Relaxed structures: Fm-3m TaC(100) on P63mc BeO(10-10)

6 cells of TaC(100) on 5 of BeO(10-10), with [001] along [0001]; the film is strained by +0.6% and −2.0% in the plane and +0.4% along its normal. The learned potential PET-MAD placed the film on the substrate, for up to three pairs of terminations. DFT then relaxed up to 6 Å on each side of the interface, with the rest of the substrate held and the rest of the film rigid, and the same atoms of each slab alone.

The interface (70 Be, 36 C, 70 O and 36 Ta atoms), relaxed in r2SCAN+rVV10:
212
Lattice="0 4.3662 0 -13.4435 0 0 0 0 43.2" pbc="T T F"
O -10.756 2.743 7.49
O -8.067 2.743 7.49
O -5.379 2.743 7.49
O -2.69 2.743 7.49
O -0.001 2.743 7.49
Be -10.756 4.226 7.712
Be -8.068 4.226 7.712
Be -5.379 4.226 7.712
Be -2.69 4.226 7.712
Be -0.002 4.226 7.712
Be -12.1 2.197 8.124
Be -9.411 2.197 8.124
Be -6.722 2.197 8.124
Be -4.034 2.197 8.124
Be -1.345 2.197 8.124
O -12.101 0.538 8.189
O -9.412 0.538 8.189
O -6.724 0.538 8.189
O -4.035 0.538 8.189
O -1.346 0.538 8.189
O -12.1 2.722 9.782
O -9.412 2.722 9.782
O -6.723 2.722 9.782
O -4.034 2.722 9.782
O -1.345 2.722 9.782
Be -12.099 4.351 9.813
Be -9.41 4.351 9.813
Be -6.722 4.351 9.813
Be -4.033 4.351 9.813
Be -1.344 4.351 9.813
O -10.755 0.537 10.54
O -8.066 0.537 10.54
O -5.377 0.537 10.54
O -2.689 0.537 10.54
O 0 0.537 10.54
Be -10.755 2.193 10.534
Be -8.066 2.193 10.534
Be -5.378 2.193 10.534
Be -2.689 2.193 10.534
Be 0 2.193 10.534
Be -10.755 0 12.095
Be -8.066 0 12.095
Be -5.377 0 12.095
Be -2.689 0 12.095
Be 0 0 12.095
O -10.755 2.716 12.095
O -8.066 2.716 12.095
O -5.377 2.716 12.095
O -2.689 2.716 12.095
O 0 2.716 12.095
O -12.099 0.533 12.871
O -9.41 0.533 12.871
O -6.722 0.533 12.871
O -4.033 0.533 12.871
O -1.344 0.533 12.871
Be -12.099 2.183 12.871
Be -9.41 2.183 12.871
Be -6.722 2.183 12.871
Be -4.033 2.183 12.871
Be -1.344 2.183 12.871
Be -12.099 0 14.423
Be -9.41 0 14.423
Be -6.722 0 14.423
Be -4.033 0 14.423
Be -1.344 0 14.423
O -12.099 2.716 14.423
O -9.41 2.716 14.423
O -6.722 2.716 14.423
O -4.033 2.716 14.423
O -1.344 2.716 14.423
O -10.755 0.533 15.2
O -8.066 0.533 15.2
O -5.377 0.533 15.2
O -2.689 0.533 15.2
O 0 0.533 15.2
Be -10.755 2.183 15.2
Be -8.066 2.183 15.2
Be -5.377 2.183 15.2
Be -2.689 2.183 15.2
Be 0 2.183 15.2
Be -10.755 0 16.752
Be -8.066 0 16.752
Be -5.377 0 16.752
Be -2.689 0 16.752
Be 0 0 16.752
O -10.755 2.716 16.752
O -8.066 2.716 16.752
O -5.377 2.716 16.752
O -2.689 2.716 16.752
O 0 2.716 16.752
O -12.099 0.533 17.528
O -9.41 0.533 17.528
O -6.722 0.533 17.528
O -4.033 0.533 17.528
O -1.344 0.533 17.528
Be -12.099 2.183 17.528
Be -9.41 2.183 17.528
Be -6.722 2.183 17.528
Be -4.033 2.183 17.528
Be -1.344 2.183 17.528
Be -12.078 0.006 19.094
Be -9.432 0.006 19.094
Be -6.716 0.009 19.086
Be -4.033 0.006 19.075
Be -1.35 0.009 19.086
O -12.073 2.718 19.093
O -9.437 2.718 19.093
O -6.716 2.717 19.087
O -4.033 2.721 19.077
O -1.349 2.716 19.087
O -13.421 0.54 19.8
O -8.088 0.54 19.8
O -5.351 0.54 19.837
O -2.715 0.541 19.838
Be -13.421 2.174 19.806
Be -8.088 2.174 19.806
Be -5.352 2.175 19.838
Be -2.714 2.176 19.838
O -10.755 0.534 19.926
Be -10.755 2.17 19.898
Be -8.059 0.014 21.384
Be -0.008 0.014 21.384
O -13.432 2.735 21.369
O -8.077 2.735 21.369
Be -5.37 0.02 21.459
Be -2.696 0.02 21.458
O -5.355 2.734 21.452
O -2.712 2.734 21.451
Be -10.755 0.02 21.594
O -10.755 2.719 21.596
Be -6.734 2.077 21.848
Be -1.333 2.077 21.847
O -6.732 0.586 21.96
O -1.335 0.586 21.959
O -12.182 0.556 22.21
O -9.329 0.555 22.208
Be -12.182 2.122 22.167
Be -9.327 2.121 22.165
O -4.033 0.556 22.263
Be -4.033 2.159 22.266
C -12.965 2.591 24.359
C -8.538 2.591 24.359
C -4.03 2.588 24.361
Ta -12.949 0.406 24.584
C -10.751 0.41 24.624
Ta -8.555 0.406 24.585
C -6.263 0.404 24.575
Ta -4.031 0.403 24.556
C -1.795 0.404 24.575
Ta -10.751 2.6 24.732
Ta -6.286 2.596 24.713
Ta -1.774 2.596 24.713
C -12.985 0.404 26.739
C -8.516 0.404 26.739
C -4.029 0.401 26.748
Ta -10.749 0.407 26.834
Ta -6.278 0.405 26.811
Ta -1.777 0.405 26.811
Ta -13.006 2.587 26.771
C -10.752 2.59 26.796
Ta -8.499 2.587 26.771
C -6.265 2.588 26.768
Ta -4.03 2.584 26.767
C -1.794 2.588 26.768
Ta -12.99 0.404 28.965
Ta -8.508 0.404 28.964
C -6.267 0.404 29.039
Ta -4.027 0.403 28.965
C -1.793 0.404 29.039
C -12.989 2.587 29.019
Ta -10.754 2.588 28.994
C -8.512 2.587 29.019
Ta -6.273 2.587 28.976
C -4.029 2.587 29.016
Ta -1.791 2.587 28.976
C -10.752 0.405 29.052
C -12.992 0.404 31.257
Ta -10.751 0.404 31.257
C -8.511 0.404 31.257
Ta -6.27 0.404 31.257
C -4.03 0.404 31.257
Ta -1.789 0.404 31.257
Ta -12.992 2.587 31.257
C -10.751 2.587 31.257
Ta -8.511 2.587 31.257
C -6.27 2.587 31.257
Ta -4.03 2.587 31.257
C -1.789 2.587 31.257
Ta -12.993 0.403 33.433
Ta -8.511 0.403 33.433
Ta -4.03 0.403 33.433
Ta -10.752 2.586 33.433
Ta -6.271 2.586 33.433
Ta -1.79 2.586 33.433
C -10.753 0.403 33.509
C -6.272 0.403 33.509
C -1.791 0.403 33.509
C -12.994 2.586 33.509
C -8.513 2.586 33.509
C -4.032 2.586 33.509
Ta -10.748 0.406 35.571
Ta -6.267 0.406 35.571
Ta -1.786 0.406 35.571
Ta -12.989 2.589 35.571
Ta -8.508 2.589 35.571
Ta -4.026 2.589 35.571
C -12.989 0.405 35.802
C -8.508 0.405 35.802
C -4.027 0.405 35.802
C -10.748 2.588 35.802
C -6.267 2.588 35.802
C -1.786 2.588 35.802

The strained slab of Fm-3m TaC(100) alone (36 C and 36 Ta atoms), relaxed in r2SCAN+rVV10:
72
Lattice="0 4.3662 0 -13.4435 0 0 0 0 25.6" pbc="T T F"
C -10.748 0.385 7.129
C -6.267 0.385 7.129
C -1.786 0.385 7.129
C -12.988 2.568 7.129
C -8.507 2.568 7.129
C -4.026 2.568 7.129
Ta -12.988 0.385 7.334
Ta -8.507 0.385 7.334
Ta -4.026 0.385 7.334
Ta -10.748 2.568 7.334
Ta -6.267 2.568 7.334
Ta -1.786 2.568 7.334
C -12.989 0.385 9.409
C -8.508 0.385 9.409
C -4.027 0.385 9.409
C -10.748 2.568 9.409
C -6.267 2.568 9.409
C -1.786 2.568 9.409
Ta -10.748 0.385 9.469
Ta -6.267 0.385 9.469
Ta -1.786 0.385 9.469
Ta -12.989 2.568 9.469
Ta -8.508 2.568 9.469
Ta -4.026 2.568 9.469
Ta -12.987 0.387 11.63
Ta -8.506 0.387 11.63
Ta -4.024 0.387 11.63
Ta -10.746 2.57 11.63
Ta -6.265 2.57 11.63
Ta -1.784 2.57 11.63
C -10.746 0.387 11.692
C -6.265 0.387 11.692
C -1.784 0.387 11.692
C -12.987 2.57 11.692
C -8.505 2.57 11.692
C -4.024 2.57 11.692
C -12.988 0.385 13.913
Ta -10.748 0.385 13.913
C -8.507 0.385 13.913
Ta -6.266 0.385 13.913
C -4.026 0.385 13.913
Ta -1.785 0.385 13.913
Ta -12.988 2.568 13.913
C -10.748 2.568 13.913
Ta -8.507 2.568 13.913
C -6.266 2.568 13.913
Ta -4.026 2.568 13.913
C -1.785 2.568 13.913
Ta -12.989 0.385 16.089
Ta -8.508 0.385 16.089
Ta -4.027 0.385 16.089
Ta -10.748 2.568 16.089
Ta -6.267 2.568 16.089
Ta -1.786 2.568 16.089
C -10.749 0.385 16.166
C -6.268 0.385 16.166
C -1.787 0.385 16.166
C -12.99 2.568 16.166
C -8.509 2.568 16.166
C -4.028 2.568 16.166
Ta -10.744 0.388 18.228
Ta -6.263 0.388 18.228
Ta -1.782 0.388 18.228
Ta -12.985 2.571 18.228
Ta -8.504 2.571 18.228
Ta -4.023 2.571 18.228
C -12.985 0.386 18.459
C -8.504 0.386 18.459
C -4.023 0.386 18.459
C -10.745 2.569 18.459
C -6.263 2.569 18.459
C -1.782 2.569 18.459
